Relaxed crystal structures

MgAu14Ga (P4/mmm), relaxed in r2SCAN:
{"group": "P4/mmm", "cell": {"a": 5.81, "c": 8.227}, "sites": [["Mg", "1a", 0, 0, 0], ["Au", "1b", 0, 0, 0.5], ["Au", "1d", 0.5, 0.5, 0.5], ["Au", "2e", 0, 0.5, 0.5], ["Au", "2f", 0, 0.5, 0], ["Au", "8r", 0.25, 0.25, 0.2444], ["Ga", "1c", 0.5, 0.5, 0]]}

K4MgAu7 (P-3m1), relaxed in r2SCAN:
{"group": "P-3m1", "cell": {"a": 5.82, "c": 9.47}, "sites": [["Mg", "1a", 0, 0, 0], ["Au", "1b", 0, 0, 0.5], ["Au", "6i", 0.8335, 0.1665, 0.2401], ["K", "2d", "1/3", "2/3", 0.0698], ["K", "2d", "1/3", "2/3", 0.4385]]}

K2MgAu9 (P-6m2), relaxed in r2SCAN:
{"group": "P-6m2", "cell": {"a": 5.738, "c": 9.018}, "sites": [["K", "1a", 0, 0, 0], ["K", "1b", 0, 0, 0.5], ["Mg", "1c", "1/3", "2/3", 0], ["Au", "1e", "2/3", "1/3", 0], ["Au", "1d", "1/3", "2/3", 0.5], ["Au", "1f", "2/3", "1/3", 0.5], ["Au", "6n", 0.4987, 0.5013, 0.2466]]}

K2MgAu9 (Pmmm), relaxed in r2SCAN:
{"group": "Pmmm", "cell": {"a": 5.804, "b": 9.928, "c": 4.477}, "sites": [["K", "1a", 0, 0, 0], ["K", "1f", 0.5, 0.5, 0], ["Mg", "1d", 0.5, 0, 0.5], ["Au", "1g", 0, 0.5, 0.5], ["Au", "2m", 0, 0.3356, 0], ["Au", "2o", 0.5, 0.1585, 0], ["Au", "4z", 0.247, 0.2421, 0.5]]}

K2MgAu9 (P2/m), relaxed in r2SCAN:
{"group": "P2/m", "cell": {"a": 5.741, "b": 4.459, "c": 10.097, "beta": 88.68}, "sites": [["K", "2m", 0.2648, 0, 0.2575], ["Mg", "1b", 0, 0.5, 0], ["Au", "1e", 0.5, 0.5, 0], ["Au", "1f", 0, 0.5, 0.5], ["Au", "1h", 0.5, 0.5, 0.5], ["Au", "2m", 0.7642, 0, 0.0766], ["Au", "2m", 0.753, 0, 0.4139], ["Au", "2n", 0.7688, 0.5, 0.2466]]}

K2MgAu9 (Pmna), relaxed in r2SCAN:
{"group": "Pmna", "cell": {"a": 8.961, "b": 10.065, "c": 5.722}, "sites": [["K", "4g", 0.25, 0.2588, 0.25], ["Mg", "2a", 0, 0, 0], ["Au", "2b", 0.5, 0, 0], ["Au", "2c", 0.5, 0.5, 0], ["Au", "2d", 0, 0.5, 0], ["Au", "4g", 0.25, 0.9263, 0.25], ["Au", "4g", 0.25, 0.5862, 0.25], ["Au", "4h", 0, 0.2458, 0.7626]]}

Rb3MgAu10 (Cmmm), relaxed in r2SCAN:
{"group": "Cmmm", "cell": {"a": 5.892, "b": 26.376, "c": 4.433}, "sites": [["Rb", "2a", 0, 0, 0], ["Rb", "4i", 0, 0.3008, 0], ["Mg", "2c", 0.5, 0, 0.5], ["Au", "4i", 0, 0.4387, 0], ["Au", "4i", 0, 0.1273, 0], ["Au", "4j", 0, 0.1913, 0.5], ["Au", "8q", 0.2486, 0.0933, 0.5]]}

Rb3MgAu10 (P2/m), relaxed in r2SCAN:
{"group": "P2/m", "cell": {"a": 6.125, "b": 4.363, "c": 13.28, "beta": 108.79}, "sites": [["Rb", "1a", 0, 0, 0], ["Rb", "2m", 0.7557, 0, 0.396], ["Mg", "1e", 0.5, 0.5, 0], ["Au", "2m", 0.5907, 0, 0.1283], ["Au", "2m", 0.1744, 0, 0.2653], ["Au", "2n", 0.3766, 0.5, 0.192], ["Au", "2n", 0.8897, 0.5, 0.1981], ["Au", "2n", 0.3328, 0.5, 0.4046]]}

K2MgAu9 (Pmm2), relaxed in PBEsol:
{"group": "Pmm2", "cell": {"a": 5.66, "b": 4.495, "c": 9.852}, "sites": [["K", "1a", 0, 0, 0], ["K", "1c", 0.5, 0, 0.517], ["Mg", "1c", 0.5, 0, 0.1764], ["Au", "1a", 0, 0, 0.3374], ["Au", "1a", 0, 0, 0.6738], ["Au", "1c", 0.5, 0, 0.8472], ["Au", "1d", 0.5, 0.5, 0.011], ["Au", "1b", 0, 0.5, 0.5072], ["Au", "2f", 0.2522, 0.5, 0.2577], ["Au", "2f", 0.2501, 0.5, 0.7588]]}

K2MgAu9 (Pmm2), relaxed in r2SCAN:
{"group": "Pmm2", "cell": {"a": 5.739, "b": 4.516, "c": 9.937}, "sites": [["K", "1a", 0, 0, 0], ["K", "1c", 0.5, 0, 0.519], ["Mg", "1c", 0.5, 0, 0.1779], ["Au", "1a", 0, 0, 0.3349], ["Au", "1a", 0, 0, 0.6745], ["Au", "1c", 0.5, 0, 0.851], ["Au", "1d", 0.5, 0.5, 0.013], ["Au", "1b", 0, 0.5, 0.5075], ["Au", "2f", 0.2535, 0.5, 0.2593], ["Au", "2f", 0.2509, 0.5, 0.759]]}

Cs2MgAu9 (Pmm2), relaxed in PBEsol:
{"group": "Pmm2", "cell": {"a": 5.955, "b": 4.358, "c": 10.308}, "sites": [["Cs", "1a", 0, 0, 0], ["Cs", "1c", 0.5, 0, 0.5128], ["Mg", "1c", 0.5, 0, 0.1756], ["Au", "1a", 0, 0, 0.3341], ["Au", "1a", 0, 0, 0.6715], ["Au", "1c", 0.5, 0, 0.8447], ["Au", "1d", 0.5, 0.5, 0.0107], ["Au", "1b", 0, 0.5, 0.5039], ["Au", "2f", 0.2539, 0.5, 0.2559], ["Au", "2f", 0.2506, 0.5, 0.7562]]}

Rb2MgAu9 (Pmm2), relaxed in r2SCAN:
{"group": "Pmm2", "cell": {"a": 5.913, "b": 4.426, "c": 10.193}, "sites": [["Rb", "1a", 0, 0, 0], ["Rb", "1c", 0.5, 0, 0.5158], ["Mg", "1c", 0.5, 0, 0.1769], ["Au", "1a", 0, 0, 0.3338], ["Au", "1a", 0, 0, 0.6729], ["Au", "1c", 0.5, 0, 0.8485], ["Au", "1d", 0.5, 0.5, 0.0129], ["Au", "1b", 0, 0.5, 0.5052], ["Au", "2f", 0.2542, 0.5, 0.2572], ["Au", "2f", 0.2509, 0.5, 0.7579]]}
